Relaxed structures from a DFT study of S on N's site at the I2 stacking fault on (0001) in GaN (P63mc)

They can include metastable forms and reference structures, such as a clean host or a free molecule. Learned potentials proposed many of the starting structures, and made any amorphous part.

A guest at one site (Ga120N119S, charge +1), relaxed in r2SCAN:
240
Lattice="9.551 -5.5143 0 0 11.0286 0 -1.5918 -0.9191 25.9299" pbc="T T T"
Ga 4.776 -2.757 0.016
Ga 7.959 -2.757 0.014
Ga 0 0 0.016
Ga 3.183 0.001 0.011
Ga 6.368 0.001 0.011
Ga 1.592 2.756 0.011
Ga 4.776 2.757 0.01
Ga 7.959 2.756 0.01
Ga 0 5.514 0.016
Ga 3.185 5.514 0.011
Ga 6.366 5.514 0.01
Ga 1.592 8.271 0.014
N 4.776 -2.757 1.959
N 7.959 -2.757 1.958
N 0 0 1.959
N 3.184 0 1.955
N 6.368 0 1.955
N 1.592 2.757 1.955
N 4.776 2.757 1.955
N 7.959 2.757 1.955
N 0 5.514 1.959
N 3.184 5.514 1.955
N 6.367 5.514 1.955
N 1.592 8.271 1.958
Ga 6.368 -3.677 2.597
Ga 1.592 -0.919 2.597
Ga 4.776 -0.918 2.596
Ga 7.959 -0.919 2.597
Ga 0 1.838 2.597
Ga 3.184 1.838 2.596
Ga 6.367 1.838 2.596
Ga 1.593 4.595 2.596
Ga 4.776 4.595 2.596
Ga 7.959 4.595 2.596
Ga 0 7.353 2.597
Ga 3.184 7.352 2.597
N 6.368 -3.677 4.544
N 1.592 -0.919 4.545
N 4.776 -0.919 4.544
N 7.959 -0.919 4.545
N 0 1.838 4.545
N 3.184 1.838 4.544
N 6.368 1.838 4.544
N 1.592 4.595 4.544
N 4.776 4.595 4.544
N 7.959 4.595 4.544
N 0 7.353 4.543
N 3.184 7.353 4.545
Ga 4.776 -2.757 5.18
Ga 7.959 -2.758 5.18
Ga -0.001 0 5.18
Ga 3.184 0 5.18
Ga 6.368 0 5.181
Ga 1.592 2.757 5.18
Ga 4.776 2.757 5.18
Ga 7.96 2.757 5.18
Ga 0 5.515 5.18
Ga 3.184 5.515 5.181
Ga 6.367 5.515 5.18
Ga 1.591 8.271 5.18
N 4.777 -2.757 7.13
N 7.958 -2.758 7.131
N -0.002 -0.001 7.131
N 3.184 -0.001 7.131
N 6.369 -0.001 7.131
N 1.591 2.757 7.131
N 4.776 2.757 7.13
N 7.96 2.756 7.13
N 0.001 5.515 7.13
N 3.184 5.516 7.131
N 6.367 5.515 7.13
N 1.591 8.271 7.131
Ga 6.367 -3.676 7.767
Ga 1.591 -0.92 7.762
Ga 4.777 -0.92 7.762
Ga 7.962 -0.921 7.762
Ga -0.001 1.838 7.762
Ga 3.184 1.838 7.76
Ga 6.369 1.838 7.762
Ga 1.592 4.597 7.762
Ga 4.776 4.596 7.762
Ga 7.956 4.593 7.763
Ga 0 7.352 7.767
Ga 3.184 7.356 7.762
N 6.367 -3.676 9.723
N 1.589 -0.919 9.716
N 4.778 -0.919 9.716
N 7.967 -0.924 9.716
N -0.001 1.836 9.716
N 3.184 1.838 9.714
N 6.369 1.836 9.716
N 1.593 4.598 9.716
N 4.774 4.598 9.716
N 7.951 4.591 9.716
N 0 7.352 9.723
N 3.184 7.361 9.716
Ga -0.009 -0.005 10.334
Ga 3.184 -0.003 10.336
Ga 6.376 -0.005 10.334
Ga 1.59 2.758 10.336
Ga 4.778 2.758 10.336
Ga 3.184 5.525 10.334
Ga 4.776 -2.754 10.351
Ga 7.961 -2.759 10.351
Ga 7.957 2.755 10.351
Ga 0.003 5.513 10.351
Ga 6.365 5.513 10.351
Ga 1.591 8.274 10.351
N 4.777 -2.751 12.313
N 7.964 -2.761 12.313
N -0.019 -0.011 12.29
N 3.184 -0.001 12.297
N 6.387 -0.011 12.29
N 1.591 2.757 12.297
N 4.776 2.757 12.297
N 7.954 2.753 12.313
N 0.006 5.512 12.313
N 3.184 5.537 12.29
N 6.361 5.512 12.313
N 1.591 8.278 12.313
Ga 7.953 -4.6 12.942
Ga 3.184 -1.835 12.945
Ga 6.374 -1.841 12.942
Ga 1.567 0.904 12.886
Ga 4.801 0.904 12.886
Ga 7.965 0.915 12.942
Ga 0.003 3.674 12.945
Ga 3.184 3.705 12.886
Ga 6.365 3.674 12.945
Ga 1.593 6.44 12.942
Ga 4.775 6.44 12.942
Ga -0.007 9.187 12.942
N 1.562 0.902 14.849
N 4.805 0.902 14.849
N 3.184 3.71 14.849
N 7.956 -4.602 14.904
N 3.184 -1.83 14.913
N 6.374 -1.838 14.904
N 7.962 0.913 14.904
N 0.007 3.672 14.913
N 6.36 3.672 14.913
N 1.596 6.439 14.904
N 4.772 6.439 14.904
N -0.007 9.191 14.904
Ga 3.184 1.838 15.227
Ga 6.367 -3.676 15.536
Ga 1.584 -0.924 15.538
Ga 4.783 -0.924 15.538
Ga 7.965 -0.922 15.549
Ga -0.009 1.834 15.538
Ga 6.376 1.834 15.538
Ga 1.591 4.605 15.538
Ga 4.776 4.605 15.538
Ga 7.954 4.592 15.549
Ga 0 7.352 15.536
Ga 3.184 7.358 15.549
N 6.367 -3.676 17.491
N 1.561 -0.962 17.504
N 4.806 -0.962 17.504
N 7.971 -0.926 17.508
N -0.052 1.833 17.504
S 3.184 1.838 17.488
N 6.42 1.833 17.504
N 1.57 4.643 17.504
N 4.797 4.643 17.504
N 7.948 4.588 17.508
N 0 7.352 17.491
N 3.184 7.366 17.508
Ga 7.914 -4.608 18.155
Ga 6.401 -1.871 18.155
Ga 3.184 -1.833 18.161
Ga 8.005 0.906 18.155
Ga 0.005 3.673 18.161
Ga 6.363 3.673 18.161
Ga 1.58 6.479 18.155
Ga 4.787 6.479 18.155
Ga -0.034 9.158 18.155
Ga 1.35 0.779 18.254
Ga 5.017 0.779 18.254
Ga 3.184 3.955 18.254
N 7.954 -4.597 20.105
N 3.184 -1.834 20.109
N 6.372 -1.842 20.105
N 1.565 0.903 20.149
N 4.803 0.903 20.149
N 7.965 0.917 20.105
N 0.004 3.674 20.109
N 3.184 3.708 20.149
N 6.364 3.674 20.109
N 1.591 6.439 20.105
N 4.777 6.439 20.105
N -0.004 9.187 20.105
Ga 3.184 1.838 20.742
Ga 6.367 -3.676 20.764
Ga 1.588 -0.943 20.784
Ga 4.779 -0.943 20.784
Ga 7.96 -0.919 20.759
Ga -0.023 1.847 20.784
Ga 6.39 1.847 20.784
Ga 1.573 4.611 20.784
Ga 4.795 4.611 20.784
Ga 7.959 4.595 20.759
Ga 0 7.352 20.764
Ga 3.184 7.353 20.759
N 6.367 -3.676 22.706
N 1.592 -0.925 22.717
N 4.776 -0.925 22.717
N 7.959 -0.919 22.703
N -0.005 1.841 22.717
N 3.184 1.838 22.686
N 6.373 1.841 22.717
N 1.587 4.598 22.716
N 4.781 4.598 22.717
N 7.96 4.596 22.703
N 0 7.352 22.706
N 3.184 7.352 22.703
Ga 1.593 0.919 23.349
Ga 4.775 0.919 23.349
Ga 3.184 3.675 23.349
Ga 7.956 -4.598 23.358
Ga 3.184 -1.843 23.362
Ga 6.371 -1.84 23.358
Ga 7.963 0.917 23.358
Ga -0.004 3.679 23.362
Ga 6.372 3.679 23.362
Ga 1.592 6.438 23.358
Ga 4.775 6.438 23.358
Ga -0.004 9.189 23.358
N 7.958 -4.596 25.299
N 3.184 -1.839 25.301
N 6.369 -1.839 25.299
N 1.593 0.92 25.292
N 4.775 0.92 25.292
N 7.96 0.918 25.299
N -0.001 3.677 25.301
N 3.184 3.675 25.292
N 6.368 3.677 25.301
N 1.592 6.435 25.299
N 4.775 6.435 25.299
N -0.001 9.19 25.299

A guest at one site (Ga120N119S, charge +1), relaxed in r2SCAN:
240
Lattice="9.551 -5.5143 0 0 11.0286 0 -1.5918 -0.9191 25.9299" pbc="T T T"
N 4.788 -2.762 1.946
N 7.939 -2.708 1.943
S 0.002 0.002 1.917
N 3.237 -0.003 1.943
N 6.369 0.002 1.932
N 7.931 2.716 1.943
N 1.615 2.806 1.943
N 4.766 2.753 1.946
N 0.002 5.529 1.946
N 3.185 5.516 1.932
N 6.317 5.511 1.943
N 1.624 8.23 1.943
Ga 6.373 -3.677 2.6
Ga 4.822 -0.93 2.594
Ga 7.949 -0.872 2.594
Ga 3.181 1.838 2.6
Ga 6.335 1.808 2.594
Ga 1.605 4.642 2.594
Ga 4.732 4.584 2.594
Ga 3.219 7.322 2.594
Ga 0.001 7.359 2.6
Ga 1.832 -1.055 2.692
Ga 0.001 2.116 2.692
Ga 7.723 4.459 2.691
N 6.372 -3.677 4.549
N 4.782 -0.92 4.545
N 7.96 -0.912 4.545
N 3.181 1.837 4.549
N 6.364 1.836 4.545
N 1.594 4.602 4.545
N 4.771 4.595 4.545
N 0.001 7.358 4.548
N 3.189 7.35 4.545
N 1.62 -0.933 4.587
N 0.001 1.871 4.587
N 7.934 4.581 4.587
Ga 4.777 -2.756 5.199
Ga 7.942 -2.74 5.223
Ga 0.001 0.001 5.181
Ga 3.208 0.01 5.223
Ga 6.369 0.001 5.204
Ga 7.957 2.735 5.223
Ga 1.612 2.774 5.223
Ga 4.777 2.758 5.198
Ga 0.001 5.516 5.199
Ga 3.185 5.516 5.204
Ga 6.346 5.524 5.223
Ga 1.597 8.249 5.223
N 4.776 -2.756 7.142
N 0.001 0.001 7.126
N 6.368 0.001 7.145
N 4.777 2.758 7.142
N 0.001 5.514 7.142
N 3.184 5.515 7.145
N 7.955 -2.753 7.156
N 3.19 0.003 7.156
N 1.598 2.761 7.156
N 7.96 2.752 7.156
N 6.363 5.518 7.156
N 1.593 8.266 7.156
Ga 6.364 -3.673 7.801
Ga 1.592 -0.918 7.789
Ga 4.78 -0.921 7.798
Ga 7.96 -0.914 7.798
Ga 0.001 1.838 7.789
Ga 3.189 1.841 7.801
Ga 6.364 1.837 7.798
Ga 1.592 4.6 7.798
Ga 4.773 4.594 7.798
Ga 7.961 4.596 7.789
Ga 0.001 7.348 7.801
Ga 3.188 7.351 7.798
N 6.367 -3.676 9.741
N 1.591 -0.919 9.732
N 4.777 -0.92 9.739
N 7.96 -0.918 9.739
N 0 1.837 9.732
N 3.185 1.839 9.741
N 6.366 1.838 9.739
N 1.592 4.597 9.739
N 4.775 4.594 9.739
N 7.96 4.596 9.732
N 0 7.351 9.741
N 3.185 7.352 9.739
Ga 4.776 -2.757 10.384
Ga 7.96 -2.757 10.379
Ga 0 0 10.378
Ga 3.183 -0.001 10.379
Ga 6.368 0 10.382
Ga 1.591 2.757 10.379
Ga 4.776 2.757 10.384
Ga 7.959 2.758 10.379
Ga 0 5.514 10.384
Ga 3.184 5.514 10.382
Ga 6.368 5.513 10.379
Ga 1.592 8.272 10.379
N 4.775 -2.758 12.329
N 7.96 -2.758 12.326
N 0 -0.001 12.325
N 3.183 -0.001 12.326
N 6.367 -0.001 12.328
N 1.591 2.756 12.326
N 4.775 2.757 12.329
N 7.959 2.757 12.326
N 0 5.514 12.329
N 3.183 5.514 12.328
N 6.368 5.513 12.326
N 1.592 8.272 12.326
Ga 7.959 -4.596 12.967
Ga 3.183 -1.839 12.968
Ga 6.368 -1.839 12.968
Ga 1.591 0.918 12.967
Ga 4.775 0.918 12.968
Ga 7.959 0.919 12.969
Ga 0 3.675 12.968
Ga 3.183 3.675 12.968
Ga 6.367 3.676 12.969
Ga 1.591 6.434 12.968
Ga 4.776 6.432 12.969
Ga 0 9.19 12.967
N 7.959 -4.597 14.918
N 3.183 -1.839 14.917
N 6.367 -1.839 14.917
N 1.591 0.918 14.917
N 4.775 0.918 14.917
N 7.959 0.919 14.918
N 0 3.675 14.917
N 3.183 3.676 14.917
N 6.367 3.676 14.919
N 1.591 6.433 14.917
N 4.776 6.432 14.918
N -0.001 9.19 14.918
Ga 6.367 -3.677 15.557
Ga 1.591 -0.92 15.557
Ga 4.775 -0.92 15.555
Ga 7.959 -0.92 15.555
Ga -0.001 1.837 15.557
Ga 3.183 1.837 15.555
Ga 6.366 1.837 15.557
Ga 1.591 4.595 15.555
Ga 4.775 4.594 15.557
Ga 7.959 4.595 15.558
Ga 0 7.352 15.557
Ga 3.183 7.352 15.555
N 6.368 -3.676 17.508
N 1.592 -0.92 17.508
N 4.775 -0.92 17.506
N 7.959 -0.92 17.505
N -0.001 1.838 17.508
N 3.184 1.838 17.505
N 6.366 1.838 17.509
N 1.591 4.595 17.506
N 4.775 4.594 17.509
N 7.959 4.595 17.51
N 0 7.352 17.508
N 3.183 7.352 17.505
Ga 7.959 -4.595 18.142
Ga 3.185 -1.84 18.139
Ga 6.367 -1.837 18.139
Ga 1.593 0.919 18.137
Ga 4.773 0.918 18.139
Ga 7.959 0.917 18.137
Ga 0 3.678 18.139
Ga 3.182 3.674 18.139
Ga 6.367 3.675 18.142
Ga 1.593 6.432 18.139
Ga 4.774 6.433 18.137
Ga 0 9.19 18.142
N 7.959 -4.594 20.1
N 3.187 -1.84 20.093
N 6.367 -1.834 20.093
N 1.595 0.921 20.089
N 4.772 0.917 20.093
N 7.959 0.916 20.09
N 0 3.68 20.092
N 3.18 3.674 20.093
N 6.366 3.676 20.1
N 1.595 6.432 20.093
N 4.773 6.435 20.089
N 0.001 9.19 20.1
Ga 6.361 -3.671 20.716
Ga 1.6 -0.915 20.716
Ga 4.776 -0.919 20.727
Ga 7.959 -0.919 20.727
Ga 0.007 1.843 20.716
Ga 3.184 1.838 20.727
Ga 6.367 1.83 20.716
Ga 1.592 4.595 20.727
Ga 4.768 4.599 20.716
Ga 7.959 4.595 20.724
Ga 0.001 7.344 20.716
Ga 3.183 7.353 20.727
N 6.356 -3.666 22.671
N 1.607 -0.912 22.671
N 4.776 -0.918 22.685
N 7.96 -0.917 22.686
N 0.013 1.849 22.671
N 3.184 1.839 22.686
N 6.366 1.823 22.671
N 1.593 4.596 22.685
N 4.762 4.602 22.671
N 7.96 4.596 22.697
N 0.003 7.338 22.671
N 3.185 7.353 22.686
Ga 7.96 -4.559 23.263
Ga 3.19 -1.84 23.317
Ga 6.367 -1.831 23.317
Ga 1.593 0.92 23.317
Ga 4.772 0.916 23.317
Ga 7.96 0.919 23.317
Ga 0.001 3.683 23.317
Ga 3.179 3.675 23.317
Ga 6.337 3.659 23.263
Ga 1.597 6.431 23.317
Ga 4.776 6.435 23.317
Ga 0.031 9.174 23.263
N 7.96 -4.556 25.223
N 6.336 3.659 25.223
N 0.034 9.173 25.223
N 3.189 -1.841 25.276
N 6.371 -1.831 25.276
N 1.586 0.917 25.282
N 4.771 0.92 25.276
N 7.96 0.928 25.282
N -0.001 3.683 25.276
N 3.181 3.673 25.276
N 1.599 6.434 25.276
N 4.783 6.431 25.282
Ga 7.96 4.597 25.575
Ga 3.189 -3.677 25.916
Ga 6.368 -3.665 25.908
Ga 1.602 -0.921 25.908
Ga 4.777 -0.917 25.906
Ga 0.002 1.849 25.908
Ga 3.181 1.837 25.916
Ga 6.361 1.834 25.908
Ga -1.591 4.602 25.916
Ga 1.593 4.597 25.906
Ga 4.768 4.593 25.908
Ga 0.009 7.348 25.908

A guest at one site (Ga120N119S, charge +1), relaxed in r2SCAN:
240
Lattice="9.551 -5.5143 0 0 11.0286 0 -1.5918 -0.9191 25.9299" pbc="T T T"
Ga 7.914 -2.744 0.002
Ga 0.004 0.002 0.008
Ga 6.363 0.002 0.008
Ga 9.517 0.033 0.002
Ga 8.004 2.77 0.002
Ga 3.183 5.51 0.008
Ga 6.401 5.547 0.002
Ga 1.58 8.226 0.002
Ga 4.787 8.226 0.002
Ga 3.183 -0.275 0.099
Ga 1.353 2.895 0.099
Ga 5.014 2.895 0.099
N 4.776 -2.763 1.953
N 7.954 -2.755 1.953
N 0.003 0.002 1.956
N 3.183 -0.031 1.995
N 6.364 0.002 1.956
N 1.565 2.773 1.995
N 4.802 2.773 1.995
N 7.964 2.759 1.953
N -0.005 5.518 1.953
N 3.183 5.51 1.956
N 6.372 5.518 1.953
N 1.591 8.266 1.952
Ga 6.367 -3.676 2.611
Ga 1.573 -0.934 2.631
Ga 4.794 -0.934 2.631
Ga 7.959 -0.919 2.606
Ga -0.023 1.83 2.631
Ga 3.183 1.838 2.588
Ga 6.39 1.83 2.631
Ga 1.588 4.619 2.631
Ga 4.779 4.619 2.631
Ga 7.959 4.596 2.606
Ga 0 7.353 2.611
Ga 3.183 7.352 2.606
N 3.184 1.838 4.533
N 6.367 -3.676 4.553
N 1.587 -0.922 4.563
N 4.78 -0.922 4.563
N 7.96 -0.919 4.55
N -0.005 1.835 4.564
N 6.372 1.835 4.564
N 1.592 4.601 4.564
N 4.776 4.601 4.564
N 7.958 4.595 4.55
N 0 7.352 4.553
N 3.184 7.353 4.55
Ga 4.775 -2.761 5.206
Ga 7.956 -2.755 5.206
Ga -0.004 -0.002 5.209
Ga 3.184 0.001 5.196
Ga 6.372 -0.002 5.209
Ga 1.592 2.757 5.196
Ga 4.775 2.757 5.196
Ga 7.962 2.76 5.206
Ga -0.004 5.516 5.206
Ga 3.184 5.519 5.209
Ga 6.371 5.516 5.206
Ga 1.592 8.267 5.206
N 4.775 -2.758 7.147
N 7.958 -2.756 7.147
N -0.001 0 7.149
N 3.183 0.001 7.14
N 6.368 -0.001 7.149
N 1.593 2.757 7.14
N 4.774 2.757 7.14
N 7.96 2.758 7.147
N -0.002 5.515 7.147
N 3.184 5.515 7.149
N 6.369 5.515 7.147
N 1.592 8.27 7.147
Ga 6.367 -3.676 7.791
Ga 1.593 -0.919 7.788
Ga 4.774 -0.919 7.788
Ga 7.959 -0.919 7.793
Ga 0.001 1.839 7.788
Ga 3.184 1.838 7.787
Ga 6.367 1.839 7.788
Ga 1.591 4.594 7.788
Ga 4.776 4.594 7.788
Ga 7.959 4.595 7.793
Ga 0 7.352 7.791
Ga 3.184 7.352 7.793
N 6.367 -3.676 9.736
N 1.592 -0.919 9.734
N 4.775 -0.919 9.733
N 7.959 -0.919 9.736
N 0 1.838 9.734
N 3.184 1.838 9.733
N 6.367 1.839 9.733
N 1.592 4.594 9.733
N 4.776 4.595 9.733
N 7.959 4.595 9.737
N 0 7.352 9.736
N 3.184 7.352 9.736
Ga 4.775 -2.757 10.373
Ga 7.96 -2.757 10.373
Ga 0.001 0 10.373
Ga 3.183 0 10.373
Ga 6.367 0.001 10.372
Ga 1.592 2.757 10.373
Ga 4.775 2.757 10.372
Ga 7.959 2.757 10.373
Ga 0 5.514 10.373
Ga 3.184 5.513 10.372
Ga 6.367 5.514 10.373
Ga 1.592 8.272 10.373
N 4.775 -2.757 12.323
N 7.959 -2.757 12.323
N 0 0 12.324
N 3.183 0 12.324
N 6.367 0 12.322
N 1.592 2.757 12.324
N 4.775 2.757 12.322
N 7.959 2.757 12.323
N 0 5.514 12.323
N 3.184 5.514 12.322
N 6.367 5.515 12.323
N 1.592 8.272 12.323
Ga 7.959 -4.595 12.96
Ga 3.183 -1.838 12.961
Ga 6.367 -1.838 12.958
Ga 1.592 0.919 12.962
Ga 4.775 0.92 12.96
Ga 7.959 0.919 12.959
Ga 0 3.676 12.961
Ga 3.184 3.676 12.96
Ga 6.367 3.676 12.958
Ga 1.592 6.433 12.958
Ga 4.775 6.433 12.959
Ga 0 9.19 12.96
N 7.959 -4.595 14.914
N 3.183 -1.839 14.914
N 6.367 -1.838 14.91
N 1.592 0.919 14.916
N 4.776 0.92 14.914
N 7.959 0.919 14.911
N -0.001 3.676 14.914
N 3.184 3.676 14.914
N 6.367 3.676 14.91
N 1.592 6.434 14.91
N 4.775 6.433 14.911
N 0 9.19 14.914
Ga 6.365 -3.675 15.547
Ga 4.777 -0.92 15.545
Ga 7.957 -0.918 15.547
Ga 6.369 1.839 15.547
Ga 1.592 4.597 15.545
Ga 4.777 4.596 15.547
Ga 7.958 4.594 15.545
Ga 0 7.35 15.547
Ga 3.183 7.35 15.547
Ga 1.592 -0.92 15.55
Ga -0.001 1.838 15.55
Ga 3.184 1.838 15.55
N 6.364 -3.674 17.5
N 1.592 -0.921 17.508
N 4.778 -0.921 17.497
N 7.956 -0.917 17.501
N -0.002 1.839 17.508
N 3.185 1.839 17.508
N 6.37 1.84 17.5
N 1.592 4.598 17.497
N 4.779 4.597 17.5
N 7.956 4.594 17.497
N 0 7.349 17.5
N 3.183 7.349 17.501
Ga 7.951 -4.599 18.124
Ga 3.19 -1.843 18.124
Ga 6.367 -1.838 18.135
Ga 1.592 0.919 18.132
Ga 4.783 0.916 18.124
Ga 7.959 0.919 18.135
Ga -0.001 3.685 18.124
Ga 3.184 3.685 18.124
Ga 6.367 3.676 18.135
Ga 1.592 6.434 18.135
Ga 4.775 6.433 18.135
Ga -0.007 9.186 18.124
N 7.944 -4.601 20.079
N 3.196 -1.848 20.079
N 6.366 -1.838 20.093
N 1.592 0.919 20.104
N 4.79 0.913 20.079
N 7.959 0.919 20.093
N -0.003 3.692 20.079
N 3.186 3.692 20.079
N 6.368 3.677 20.093
N 1.592 6.433 20.093
N 4.775 6.433 20.093
N -0.013 9.181 20.079
Ga 6.362 -3.674 20.724
Ga 1.592 -0.955 20.67
Ga 4.776 -0.919 20.725
Ga 7.954 -0.915 20.724
Ga 6.373 1.84 20.724
Ga -0.031 1.856 20.67
Ga 3.214 1.856 20.67
Ga 1.592 4.596 20.725
Ga 4.78 4.599 20.724
Ga 7.958 4.595 20.724
Ga -0.001 7.347 20.724
Ga 3.184 7.347 20.724
N 1.592 -0.957 22.63
N -0.033 1.857 22.63
N 3.216 1.857 22.63
N 6.363 -3.672 22.684
N 4.769 -0.915 22.69
N 7.953 -0.918 22.684
N 6.371 1.843 22.684
N 1.592 4.588 22.69
N 4.781 4.596 22.684
N 7.966 4.599 22.69
N 0.002 7.347 22.684
N 3.181 7.347 22.684
Ga 1.592 0.919 22.982
Ga 7.95 -4.591 23.315
Ga 3.184 -1.847 23.315
Ga 6.363 -1.836 23.324
Ga 4.784 0.923 23.315
Ga 7.959 0.919 23.314
Ga -0.008 3.682 23.316
Ga 3.191 3.682 23.316
Ga 6.371 3.679 23.324
Ga 1.592 6.429 23.324
Ga 4.775 6.433 23.314
Ga -0.001 9.181 23.315
N 7.907 -4.59 25.281
N 3.206 -1.886 25.281
N 6.356 -1.832 25.284
S 1.592 0.919 25.255
N 4.828 0.924 25.281
N 7.959 0.919 25.269
N -0.03 3.719 25.281
N 3.214 3.719 25.281
N 6.378 3.683 25.284
N 1.592 6.421 25.284
N 4.775 6.434 25.269
N -0.022 9.143 25.281
